Computed properties of V2WSiGe5 (P1)

V2WSiGe5 was derived from V2WSi6 (C222; itself a constructed crystal) by replacing 83.3% of the Si by Ge in an ordered pattern.

Method
We optimised the atoms and lattice with plane-wave r2SCAN in our DFT code. For comparison we relaxed it with the hybrid HSE06 (our DFT code), PBEsol (our DFT code) and the machine-learned potential MACE-MPA-0.

Computing times, on virtual CPUs of a shared AMD EPYC server
Method | k-points | One run
r2SCAN (our DFT code) | 8×8×5 | 3.2 min on 1 CPU
r2SCAN (GPAW) | 8×8×5 | not given
PBEsol (our DFT code) | 8×8×5 | 1.9 min on 1 CPU
HSE06 (our DFT code) | 8×8×5 | 2.3 min on 8 CPUs
MACE-MPA-0 | n/a | under 1 s on 1 CPU
One run is the wall time to compute the 9-atom cell from scratch, at fixed geometry with those k-points, plus any analysis of its bands, orbitals and charges, which differs between methods.

HSE06 tends to make a metal's bands too wide and its moments too large, so a GGA is often nearer to measurement. The density of states is a broadened average over interpolated bands, and can be 20% or more from the value at the Fermi level itself.

Properties
Formation energy (eV/atom): r2SCAN gives −0.073, HSE06 gives −0.136, PBEsol gives −0.220, MACE-MPA-0 gives −0.140
Volume per atom (Å³): r2SCAN gives 14.34, HSE06 gives 14.17, PBEsol gives 14.19, MACE-MPA-0 gives 14.49
Bulk modulus (GPa): MACE-MPA-0 gives 174
Density of states within 0.4 eV of E_F (states/eV per atom): r2SCAN gives 0.42, HSE06 gives 0.29, PBEsol gives 0.45

It has no band gap in r2SCAN, and the states at the Fermi level are mainly V d. It has none in HSE06 either.

Stability
At 0 K, MACE-MPA-0 finds no imaginary vibration in a supercell of 72 atoms. Its r2SCAN energy of mixing from V2WSi6 and V2WGe6 in the C222 structure is +18 meV/atom.

Structure
The crystal is triclinic (P1). Its primitive cell in POSCAR format:
V2WSiGe5
1.0
0.0002 -4.129 -2.3907
-0.004 4.1265 -2.3863
6.5472 -0.0034 0.0053
Ge Si V W
5 1 2 1
Direct
0.6676 0.3338 0.998
0.3308 0.6644 0.0045
0.8274 0.6584 0.3375
0.6611 0.8297 0.6642
0.3334 0.1717 0.6584
0.1739 0.3404 0.3361
0.003 0.4975 0.6641
0.4997 0.9994 0.3326
0.003 0.0046 0.0045